Relaxed surfaces of TiNb2NiCo2Si3 (Pnma)

Miller indices refer to the conventional cell with roughly a = 6.2 Å, b = 10.9 Å, c = 7.0 Å. A slab's termination, or an adsorbate's site, needn't be the most stable one. Unless it was free, the lattice is the bulk crystal's, which may come from another functional.

A (021) slab (24 Co, 24 Nb, 12 Ni, 36 Si and 12 Ti atoms), relaxed in r2SCAN:
108
Lattice="6.1882 0 0 0 17.7337 0 0 0 28.507" pbc="T T F"
Nb 3.15 14.474 7.738
Co 2.32 12.016 8.031
Si 4.544 12.3 7.985
Si 1.708 9.85 8.311
Ti 6.043 0.591 8.434
Co 0.801 15.884 8.585
Si 4.718 16.226 8.64
Ni 3.97 10.218 8.674
Si 1.183 13.696 9.006
Nb 3.129 4.587 9.072
Nb 2.972 7.7 9.135
Ni 2.254 2.044 9.308
Si 4.555 2.412 9.338
Co 5.224 14.032 9.278
Nb 6.106 8.456 9.569
Ti 0.137 11.412 9.679
Si 1.85 17.596 9.666
Co 1.108 5.99 9.82
Co 4.033 0.206 10.026
Si 4.923 6.227 9.998
Ti 3.147 12.281 10.223
Nb 2.943 15.329 10.355
Si 1.28 3.821 10.509
Co 2.235 9.754 10.633
Ni 5.276 4.117 10.784
Si 4.487 10.062 10.836
Nb 6.072 16.189 10.939
Nb 0.156 1.493 11.07
Si 1.669 7.653 11.295
Ni 0.875 13.625 11.268
Co 3.947 7.934 11.464
Si 4.784 13.903 11.502
Nb 3.226 2.343 11.677
Ti 3.021 5.436 11.762
Si 1.391 11.524 11.963
Co 2.219 17.551 11.974
Co 5.309 11.81 12.197
Si 4.489 0.115 12.252
Ti 6.069 6.167 12.387
Nb 0.121 9.301 12.518
Co 0.861 3.665 12.724
Si 1.691 15.465 12.711
Ni 3.983 15.739 12.913
Si 4.778 3.994 12.991
Nb 3.235 10.079 13.132
Nb 2.96 13.183 13.236
Si 1.397 1.535 13.376
Ni 2.212 7.508 13.454
Co 5.325 1.854 13.599
Si 4.503 7.799 13.667
Nb 6.054 13.958 13.827
Ti 0.092 17.074 13.979
Si 1.693 5.389 14.069
Co 0.852 11.429 14.164
Co 3.946 5.711 14.343
Si 4.787 11.751 14.438
Ti 3.186 0.066 14.528
Nb 2.96 3.182 14.68
Si 1.409 9.342 14.84
Co 2.231 15.286 14.908
Ni 5.306 9.632 15.053
Si 4.491 15.605 15.131
Nb 6.055 3.957 15.271
Nb 0.141 7.061 15.375
Si 1.684 13.146 15.516
Ni 0.889 1.401 15.594
Si 4.785 1.675 15.796
Co 3.955 13.475 15.783
Nb 3.215 7.839 15.989
Ti 2.975 10.973 16.12
Co 2.215 5.33 16.31
Si 1.395 17.025 16.255
Si 4.485 5.616 16.544
Co 5.313 17.323 16.533
Ti 6.115 11.704 16.745
Nb 0.132 14.797 16.83
Si 1.69 3.237 17.005
Co 0.853 9.206 17.043
Ni 3.969 3.515 17.239
Si 4.763 9.487 17.212
Nb 3.25 15.647 17.437
Nb 2.978 0.951 17.568
Si 1.393 7.078 17.671
Ni 2.182 13.023 17.723
Co 5.329 7.386 17.874
Si 4.374 13.32 17.998
Nb 6.037 1.811 18.152
Ti 0.053 4.859 18.284
Si 1.829 10.913 18.509
Co 0.939 16.934 18.481
Co 4.202 11.15 18.687
Ti 3.231 5.728 18.828
Si 4.944 17.278 18.841
Nb 3.012 8.684 18.938
Co 2.13 3.108 19.229
Si 1.461 14.728 19.169
Ni 5.348 15.096 19.199
Nb 6.066 9.44 19.372
Nb 0.035 12.553 19.435
Si 4.277 3.444 19.501
Ni 0.875 6.922 19.833
Si 1.624 0.914 19.867
Co 3.895 1.256 19.922
Ti 2.949 16.549 20.073
Si 4.803 7.291 20.196
Si 1.45 4.84 20.522
Co 5.414 5.124 20.476
Nb 0.056 2.667 20.769

A (012) slab (32 Co, 32 Nb, 16 Ni, 48 Si and 16 Ti atoms), relaxed in r2SCAN:
144
Lattice="6.1882 0 0 0 22.8989 0 0 0 27.8992" pbc="T T F"
Si 1.58 7.57 7.55
Si 4.867 0.015 7.691
Nb 5.935 5.365 7.724
Co 1.019 22.801 7.717
Ti 3.14 1.815 7.937
Ni 3.818 7.769 7.893
Si 1.316 17.175 7.963
Co 2.023 9.683 8.146
Si 1.824 4.013 8.228
Si 4.33 9.926 8.16
Nb 3.307 15.438 8.191
Nb 0.134 11.554 8.371
Co 5.3 17.321 8.424
Ti 6.095 2.174 8.591
Ni 0.902 19.305 8.692
Co 4.025 4.14 8.751
Si 4.768 19.498 8.798
Nb 2.966 21.406 8.806
Si 1.333 13.834 8.867
Co 2.181 6.09 9.074
Nb 3.201 12.049 9.134
Ti 6.128 8.292 9.32
Ni 5.284 13.897 9.367
Si 4.416 6.323 9.503
Nb 6.047 21.645 9.65
Si 1.704 0.628 9.683
Co 0.87 15.841 9.736
Nb 2.993 17.829 9.842
Co 3.982 0.697 9.923
Ni 2.184 2.764 10.189
Ti 3.157 8.528 10.188
Si 1.405 10.39 10.195
Si 4.836 15.994 10.151
Nb 0.157 4.68 10.336
Co 5.299 10.492 10.406
Si 4.487 2.841 10.523
Si 1.715 20.056 10.73
Co 0.853 12.503 10.76
Nb 6.062 18.218 10.826
Ti 2.922 14.442 10.933
Si 1.383 6.865 11.127
Si 4.764 12.614 11.139
Ni 3.986 20.161 11.066
Co 2.267 22.148 11.33
Nb 3.22 5.004 11.383
Co 5.316 6.971 11.536
Nb 0.108 1.271 11.559
Si 4.527 22.267 11.726
Ni 0.872 8.967 11.833
Si 1.689 16.586 11.759
Ti 6.084 14.705 11.961
Nb 2.983 10.986 12.097
Si 4.773 9.088 12.162
Co 3.951 16.719 12.151
Si 1.395 3.441 12.384
Nb 3.229 1.547 12.466
Co 2.243 18.687 12.452
Ni 5.294 3.547 12.712
Ti 0.123 20.67 12.683
Si 4.503 18.825 12.842
Si 1.706 13.136 12.883
Co 0.852 5.563 12.954
Nb 6.049 11.278 13
Nb 2.943 7.498 13.16
Co 3.962 13.242 13.251
Si 4.782 5.666 13.361
Si 1.407 22.837 13.428
Ni 2.207 15.25 13.527
Ti 3.205 20.969 13.574
Co 5.332 0.069 13.801
Nb 0.147 17.215 13.772
Si 4.497 15.355 13.886
Si 1.692 9.679 14.013
Co 0.856 2.066 14.098
Nb 6.042 7.819 14.127
Ti 2.983 4.065 14.325
Ni 3.982 9.784 14.372
Si 4.781 2.197 14.471
Si 1.406 19.369 14.538
Co 2.226 11.793 14.649
Nb 3.246 17.536 14.739
Nb 0.139 13.756 14.9
Co 5.337 19.471 14.945
Si 4.482 11.898 15.016
Si 1.685 6.21 15.057
Ti 6.066 4.364 15.216
Ni 0.894 21.488 15.187
Nb 2.96 0.588 15.433
Co 3.945 6.347 15.447
Si 4.793 21.594 15.516
Co 2.237 8.316 15.748
Si 1.415 15.947 15.737
Nb 3.205 14.049 15.802
Ti 0.104 10.329 15.938
Si 4.499 8.448 16.141
Ni 5.317 16.068 16.067
Si 1.662 2.767 16.174
Nb 6.08 0.865 16.34
Co 0.873 18.064 16.363
Nb 2.968 20.03 16.516
Co 3.921 2.887 16.569
Ni 2.203 4.874 16.833
Si 1.424 12.421 16.761
Si 4.805 18.17 16.772
Ti 3.266 10.593 16.967
Nb 0.127 6.817 17.073
Co 5.335 12.532 17.139
Si 4.473 4.979 17.169
Si 1.701 22.193 17.376
Co 0.889 14.543 17.493
Nb 6.031 20.354 17.563
Si 1.352 9.04 17.748
Si 4.783 14.645 17.704
Ti 3.031 16.507 17.711
Ni 4.005 22.27 17.71
Co 2.206 1.438 17.976
Nb 3.195 7.206 18.057
Si 4.484 1.508 18.216
Nb 0.142 3.389 18.249
Co 5.318 9.194 18.163
Si 1.773 18.712 18.396
Ni 0.904 11.137 18.532
Ti 0.06 16.743 18.58
Nb 2.987 12.986 18.765
Co 4.007 18.944 18.825
Si 4.855 11.2 19.032
Nb 3.223 3.629 19.093
Si 1.421 5.537 19.102
Co 2.163 20.894 19.148
Ni 5.286 5.73 19.208
Ti 0.093 22.861 19.308
Co 0.888 7.714 19.476
Nb 6.054 13.481 19.529
Nb 2.881 9.597 19.708
Si 1.858 15.108 19.739
Si 4.364 21.021 19.672
Co 4.166 15.351 19.754
Si 4.873 7.86 19.937
Ti 3.049 0.321 19.962
Ni 2.37 17.265 20.006
Si 1.321 2.12 20.208
Co 5.169 2.233 20.183
Nb 0.254 19.67 20.176
Si 4.609 17.465 20.349

A (031) slab (32 Co, 32 Nb, 16 Ni, 48 Si and 16 Ti atoms), relaxed in r2SCAN:
144
Lattice="6.1882 0 0 0 23.6434 0 0 0 27.2514" pbc="T T F"
Nb 0.019 3.694 7.714
Nb 3.048 7.499 7.702
Nb 3.075 15.516 7.714
Nb 0.046 19.32 7.702
Ti 5.971 11.361 7.779
Ti 3.311 23.183 7.779
Ni 0.871 1.132 8.32
Si 4.79 1.541 8.298
Co 2.193 5.044 8.295
Si 4.495 5.437 8.327
Co 0.806 8.959 8.334
Si 4.715 9.282 8.318
Ni 2.223 12.954 8.32
Si 4.492 13.363 8.298
Co 0.901 16.865 8.295
Si 4.787 17.259 8.327
Co 2.288 20.781 8.334
Si 4.567 21.104 8.318
Si 1.148 6.857 9.104
Si 1.823 10.88 9.082
Si 1.946 18.678 9.104
Si 1.271 22.702 9.082
Si 1.832 3.036 9.231
Si 1.262 14.858 9.231
Ni 4.018 3.432 9.437
Co 5.217 7.319 9.4
Co 4.027 11.249 9.353
Ni 5.264 15.254 9.437
Co 4.066 19.141 9.4
Co 5.255 23.071 9.353
Nb 2.977 0.895 10.179
Ti 0.082 4.824 10.227
Nb 2.908 8.758 10.158
Nb 0.117 12.716 10.179
Ti 3.012 16.646 10.227
Nb 0.186 20.58 10.158
Nb 6.065 1.831 10.627
Ti 3.155 5.724 10.587
Nb 6.056 9.703 10.596
Nb 3.217 13.653 10.627
Ti 6.128 17.546 10.587
Nb 3.226 21.525 10.596
Co 2.228 3.325 11.435
Ni 0.867 7.232 11.369
Co 2.2 11.222 11.364
Co 0.866 15.147 11.435
Ni 2.227 19.053 11.369
Co 0.894 23.043 11.364
Si 4.487 3.688 11.628
Si 4.763 7.557 11.568
Si 4.465 11.56 11.581
Si 4.795 15.509 11.628
Si 4.519 19.379 11.568
Si 4.817 23.382 11.581
Si 1.71 1.336 12.435
Si 1.397 5.282 12.434
Si 1.384 13.158 12.435
Si 1.698 17.103 12.434
Si 1.676 9.301 12.459
Si 1.418 21.123 12.459
Co 3.969 1.694 12.604
Co 5.321 5.633 12.631
Ni 3.964 9.611 12.611
Co 5.313 13.516 12.604
Co 3.961 17.455 12.631
Ni 5.318 21.432 12.611
Nb 0.147 3.199 13.414
Nb 2.949 7.148 13.383
Ti 0.079 11.116 13.415
Nb 2.947 15.021 13.414
Nb 0.145 18.97 13.383
Ti 3.015 22.937 13.415
Ti 6.109 0.117 13.837
Nb 6.041 8.033 13.837
Ti 3.173 11.939 13.837
Nb 3.241 19.855 13.837
Nb 3.239 4.085 13.868
Nb 6.043 15.906 13.868
Ni 2.224 1.622 14.64
Co 0.867 5.599 14.62
Co 2.219 9.539 14.648
Ni 0.87 13.444 14.64
Co 2.227 17.421 14.62
Co 0.875 21.36 14.648
Si 4.512 1.932 14.792
Si 4.792 5.951 14.817
Si 4.478 9.897 14.817
Si 4.771 13.753 14.792
Si 4.491 17.773 14.817
Si 4.804 21.718 14.817
Si 1.701 7.545 15.623
Si 1.393 19.367 15.623
Si 1.425 3.675 15.684
Si 1.371 11.494 15.67
Si 1.669 15.497 15.684
Si 1.723 23.316 15.67
Co 3.96 7.908 15.817
Co 5.323 19.729 15.817
Co 3.988 0.011 15.888
Ni 5.321 4.001 15.883
Co 5.294 11.833 15.888
Ni 3.962 15.823 15.883
Nb 0.123 9.402 16.624
Nb 2.971 21.223 16.624
Nb 0.132 1.53 16.655
Ti 3.034 5.508 16.664
Nb 2.962 13.351 16.655
Ti 0.06 17.33 16.664
Ti 6.107 6.408 17.025
Ti 3.176 18.23 17.025
Nb 3.28 2.475 17.094
Nb 3.211 10.338 17.072
Nb 6.002 14.296 17.094
Nb 6.071 22.16 17.072
Ni 2.17 7.801 17.814
Ni 0.924 19.623 17.814
Co 0.972 3.913 17.852
Co 0.933 11.805 17.898
Co 2.123 15.735 17.852
Co 2.161 23.627 17.898
Si 4.356 8.196 18.02
Si 4.926 20.018 18.02
Si 5.04 4.376 18.147
Si 4.242 16.198 18.147
Si 4.365 0.352 18.169
Si 4.917 12.174 18.169
Si 1.473 1.95 18.934
Co 5.382 2.274 18.917
Si 1.693 5.796 18.925
Ni 5.317 10.101 18.932
Si 1.621 13.772 18.934
Co 3.9 14.096 18.917
Si 1.401 17.617 18.925
Ni 3.965 21.922 18.932
Co 3.995 6.189 18.956
Si 1.398 9.692 18.953
Co 5.287 18.011 18.956
Si 1.696 21.513 18.953
Nb 3.14 3.734 19.55
Nb 6.169 7.539 19.538
Ti 2.877 11.694 19.473
Nb 6.142 15.556 19.55
Nb 3.113 19.361 19.538
Ti 0.217 23.515 19.473
